Relaxed structures: bilayer CdAlCl4

The layers stand free in vacuum.

One layer alone (2 Al, 2 Cd and 8 Cl atoms), relaxed in r2SCAN+rVV10:
12
Lattice="6.4057 0.0134 0 -3.2161 5.5573 0 0 0 29.16" pbc="T T F"
Cl -0.409 0.933 16.129
Cl 2.695 2.518 16.122
Cl -0.703 4.59 16.124
Al 1.602 0.828 16.914
Cd 4.791 2.697 17.795
Cl 1.616 0.83 19.028
Cl 1.612 4.537 19.164
Cd 4.836 2.684 20.395
Al 1.622 4.537 21.278
Cl 3.926 0.775 22.068
Cl 0.528 2.847 22.068
Cl 3.633 4.431 22.065
